Relaxed point defects in Mg3ZnO4 (Pm-3m)

Each is one defect in a periodic cell, named by the atoms that it adds and removes. Nearby atoms may have rearranged, and its site needn't be the most stable one. Unless it was free, the lattice is the bulk crystal's, which may come from another functional.

Fe in place of one Zn atom (FeMg36O48Zn11, charge +1, atomic moments summing to 4.9 μB), loosely relaxed in HSE06:
96
Lattice="4.2227 8.4454 4.2227 4.2227 4.2227 -8.4454 -4.2227 8.4454 -4.2227" pbc="T T T"
O -0.003 12.666 -10.646
O -0.002 10.563 -8.453
O 2.098 12.666 -8.452
O 2.119 8.44 -8.447
Mg 2.112 10.557 -8.444
Zn -0.001 12.667 -8.432
Mg 2.111 14.776 -8.445
O 2.121 16.894 -8.449
Mg 2.094 4.224 -6.318
O 2.114 6.333 -6.34
Mg 4.222 6.35 -6.318
O -0.007 8.444 -6.329
O 4.223 8.44 -6.345
Mg 2.11 8.45 -6.333
O -2.116 10.55 -6.332
Mg 0.001 10.558 -6.335
O 2.11 10.559 -6.336
Mg 4.22 10.557 -6.335
O -0.003 12.667 -6.329
Mg 2.109 12.67 -6.333
O 4.228 12.668 -6.323
O 2.111 14.781 -6.335
Mg 4.219 14.777 -6.337
Mg 2.108 16.89 -6.336
O 4.222 16.895 -6.344
Mg 4.221 18.984 -6.319
O 2.118 4.222 -4.229
O -0.006 6.34 -4.225
Mg 2.111 6.335 -4.222
O 4.223 6.321 -4.232
O -2.199 8.443 -4.226
Zn 0.014 8.444 -4.224
O 2.118 8.444 -4.227
Zn 4.221 8.445 -4.222
O -0.009 10.544 -4.223
Mg 6.316 10.538 -4.224
Mg -2.095 10.574 -4.224
Mg 2.11 10.555 -4.224
O 4.23 10.568 -4.225
Zn 0 12.667 -4.226
O 2.103 12.667 -4.221
Zn 4.207 12.667 -4.224
O 6.42 12.668 -4.222
O -0.002 14.79 -4.216
Mg 2.11 14.776 -4.226
O 4.227 14.772 -4.223
Mg 6.317 14.796 -4.224
O 2.103 16.889 -4.219
Zn 4.221 16.89 -4.224
O -0.001 4.217 -2.104
Mg 2.113 4.223 -2.112
O -2.117 6.335 -2.117
Mg 0.001 6.334 -2.111
O 2.11 6.331 -2.113
Mg 4.222 6.333 -2.113
Mg -2.096 8.443 -2.095
O -0.007 8.444 -2.125
Mg 2.112 8.442 -2.115
O 4.224 8.444 -2.119
O -2.116 10.55 -2.117
Mg 0.001 10.554 -2.113
O 2.111 10.553 -2.113
Mg 4.22 10.554 -2.113
O 6.337 10.562 -2.116
O -0.003 12.672 -2.104
Mg 2.111 12.662 -2.115
O 4.228 12.667 -2.119
Mg -0.001 14.762 -2.13
O 2.107 14.78 -2.109
Mg 4.222 14.778 -2.113
Mg 2.127 16.888 -2.131
O -0.001 2.025 -0.001
Zn 0 4.238 0
O 2.1 4.218 0.001
O -0.001 6.343 -0.001
Mg 2.11 6.335 -0.003
Zn -0.001 8.444 -0.001
O 2.123 8.446 0.004
Zn 4.222 8.444 -0.016
O -0.001 10.546 -0.002
O 4.223 10.549 0.004
Mg 2.109 10.555 -0.004
Mg 6.333 10.555 -0.001
Zn -0.001 12.652 -0.003
O 2.102 12.672 -0.002
Zn 4.222 12.667 -0.001
Mg 2.127 14.761 -0.002
O -0.001 14.864 -0.002
Mg 2.11 4.221 2.11
O 2.115 6.337 2.114
Mg 2.094 8.444 2.093
O 2.115 10.552 2.114
Mg 4.222 10.573 2.093
Mg 2.11 12.666 2.11
O 4.224 8.446 2.198
Fe 4.222 8.445 4.222

Fe in place of one Zn atom (FeMg36O48Zn11, atomic moments summing to 3.9 μB), relaxed in HSE06:
96
Lattice="4.2227 8.4454 4.2227 4.2227 4.2227 -8.4454 -4.2227 8.4454 -4.2227" pbc="T T T"
Mg 0 10.558 -10.547
O 0 12.667 -10.526
O 2.118 8.439 -8.447
O 0.002 10.551 -8.445
Mg 2.114 10.556 -8.445
Zn 0 12.667 -8.443
O 2.116 12.667 -8.444
Mg 2.113 14.778 -8.445
O 2.112 16.894 -8.447
O 2.112 6.332 -6.336
Mg 4.223 6.33 -6.324
O 0.004 8.442 -6.339
Mg 2.111 8.442 -6.335
O 4.222 8.439 -6.338
O -2.113 10.555 -6.334
Mg 0.001 10.552 -6.338
O 2.111 10.554 -6.336
Mg 4.22 10.555 -6.338
O 0.001 12.665 -6.338
Mg 2.112 12.667 -6.337
O 4.22 12.667 -6.34
O 2.11 14.78 -6.336
Mg 4.22 14.779 -6.339
Mg 2.11 16.892 -6.336
O 4.222 16.896 -6.343
O 2.107 4.219 -4.219
Mg -2.101 6.336 -4.224
O 0.001 6.327 -4.222
Mg 2.108 6.329 -4.222
O 4.222 6.339 -4.22
O -2.081 8.445 -4.223
Zn 0.002 8.443 -4.223
O 2.108 8.442 -4.223
Zn 4.219 8.445 -4.222
Mg -2.1 10.554 -4.224
O 0.003 10.561 -4.224
Mg 2.11 10.556 -4.224
O 4.218 10.55 -4.224
Mg 6.32 10.557 -4.225
Zn 0.002 12.667 -4.226
O 2.113 12.669 -4.225
Zn 4.219 12.669 -4.225
O 6.302 12.666 -4.225
O -0.001 14.773 -4.228
Mg 2.113 14.782 -4.226
O 4.22 14.785 -4.227
Mg 6.322 14.776 -4.225
O 2.114 16.892 -4.229
Zn 4.222 16.891 -4.225
O -0.001 4.216 -2.106
Mg 2.111 4.22 -2.112
O -2.111 6.332 -2.112
Mg 0.001 6.333 -2.11
O 2.111 6.331 -2.112
Mg 4.222 6.333 -2.113
Mg -2.113 8.444 -2.113
O 0.001 8.445 -2.108
Mg 2.109 8.444 -2.111
O 4.22 8.446 -2.11
O -2.111 10.557 -2.112
Mg 0.001 10.557 -2.11
O 2.11 10.558 -2.113
Mg 4.22 10.559 -2.111
O 6.334 10.557 -2.114
O -0.002 12.673 -2.111
Mg 2.11 12.669 -2.113
O 4.217 12.669 -2.109
Mg 6.335 12.667 -2.114
Mg -0.002 14.781 -2.125
O 2.108 14.78 -2.112
Mg 4.221 14.778 -2.113
Mg 2.109 16.89 -2.112
O 0 2.078 -0.002
Zn 0.002 4.218 0.001
O 2.109 4.217 -0.001
O -0.001 6.33 -0.002
Mg 2.108 6.333 -0.003
Zn -0.001 8.444 -0.001
O 2.105 8.445 -0.004
Zn 4.221 8.445 -0.005
O -0.001 10.559 -0.002
Mg 2.107 10.556 -0.003
O 4.219 10.56 -0.004
Mg 6.333 10.556 -0.002
Zn -0.004 12.671 -0.003
O 2.103 12.673 -0.001
Zn 4.221 12.667 -0.001
O -0.002 14.811 -0.001
Mg 2.111 4.222 2.11
O 2.109 6.333 2.109
Mg 2.112 8.445 2.11
O 4.221 8.445 2.077
O 2.109 10.557 2.109
Mg 4.221 10.554 2.098
Mg 2.111 12.667 2.11
Fe 4.222 8.445 4.221

Fe in place of one Zn atom (FeMg36O48Zn11, charge -1, atomic moments summing to 1 μB), loosely relaxed in HSE06:
96
Lattice="4.2227 8.4454 4.2227 4.2227 4.2227 -8.4454 -4.2227 8.4454 -4.2227" pbc="T T T"
O -0.004 12.669 -10.503
Mg 2.103 10.562 -8.45
Zn -0.005 12.666 -8.453
Mg 2.101 14.774 -8.451
Mg 2.136 6.321 -8.447
O 4.22 6.447 -8.446
O 2.098 8.46 -8.447
O -0.004 10.555 -8.444
O 2.118 12.669 -8.446
O 2.092 16.876 -8.446
Mg 4.222 6.317 -6.365
Mg 4.222 19.02 -6.367
O 2.112 6.332 -6.337
Mg -2.134 8.446 -6.313
O 0.004 8.444 -6.344
Mg 2.114 8.442 -6.342
O 4.221 8.461 -6.316
O -2.114 10.559 -6.334
Mg -0.006 10.551 -6.336
O 2.109 10.557 -6.334
Mg 4.226 10.563 -6.326
O 0.001 12.667 -6.345
Mg 2.113 12.664 -6.338
O 4.22 12.669 -6.344
O 2.108 14.772 -6.334
Mg 4.225 14.775 -6.328
Mg 2.117 16.886 -6.339
O 4.222 16.878 -6.325
O 2.103 4.221 -4.22
O 0.004 6.33 -4.227
Mg 2.111 6.328 -4.23
O 4.216 6.337 -4.218
O -2.053 8.441 -4.228
Zn -0.005 8.443 -4.228
O 2.101 8.444 -4.222
Zn 4.222 8.445 -4.224
Mg -2.14 10.539 -4.224
O 0.005 10.561 -4.231
Mg 2.111 10.556 -4.224
O 4.216 10.551 -4.217
Mg 6.361 10.573 -4.224
Zn -0.001 12.667 -4.225
O 2.119 12.669 -4.226
Zn 4.226 12.669 -4.22
O 6.274 12.67 -4.22
O 0.005 14.774 -4.23
Mg 2.11 14.785 -4.219
O 4.217 14.781 -4.221
O 2.117 16.892 -4.229
Zn 4.223 16.891 -4.226
Mg -0.001 2.091 -2.082
Mg -2.112 4.223 -2.113
O -0.001 4.233 -2.124
Mg 2.104 4.224 -2.11
O -2.114 6.335 -2.115
Mg -0.004 6.336 -2.12
O 2.113 6.339 -2.114
Mg 4.222 6.334 -2.113
Mg -2.142 8.444 -2.144
O 0.001 8.443 -2.105
Mg 2.108 8.446 -2.11
O 4.22 8.446 -2.103
Mg -0.005 10.549 -2.122
O -2.115 10.554 -2.116
O 2.111 10.553 -2.115
Mg 4.227 10.562 -2.113
O 6.334 10.551 -2.115
O 0 12.651 -2.132
Mg 2.107 12.668 -2.106
O 4.217 12.669 -2.104
Mg 6.355 12.664 -2.135
Mg -0.001 14.794 -2.083
O 2.109 14.778 -2.112
Mg 4.222 14.779 -2.113
Zn 0.001 4.244 0.001
O 2.129 4.235 -0.003
O 0.001 6.331 0.001
Mg 2.12 6.337 0.003
Zn -0.001 8.445 -0.001
O 2.103 8.443 -0.002
Zn 4.226 8.446 0.005
Mg 2.119 10.549 0.002
O -0.002 10.558 -0.003
O 4.226 10.557 -0.004
Mg 6.333 10.557 -0.002
Zn -0.002 12.645 -0.004
O 2.123 12.651 -0.001
Zn 4.221 12.666 0.001
O 0.001 14.665 -0.002
Mg 2.085 14.79 -0.001
Mg 2.111 4.223 2.11
O 2.114 6.337 2.113
Mg 2.14 8.447 2.141
O 4.225 8.443 2.055
O 2.112 10.555 2.112
Fe 4.222 8.445 4.221
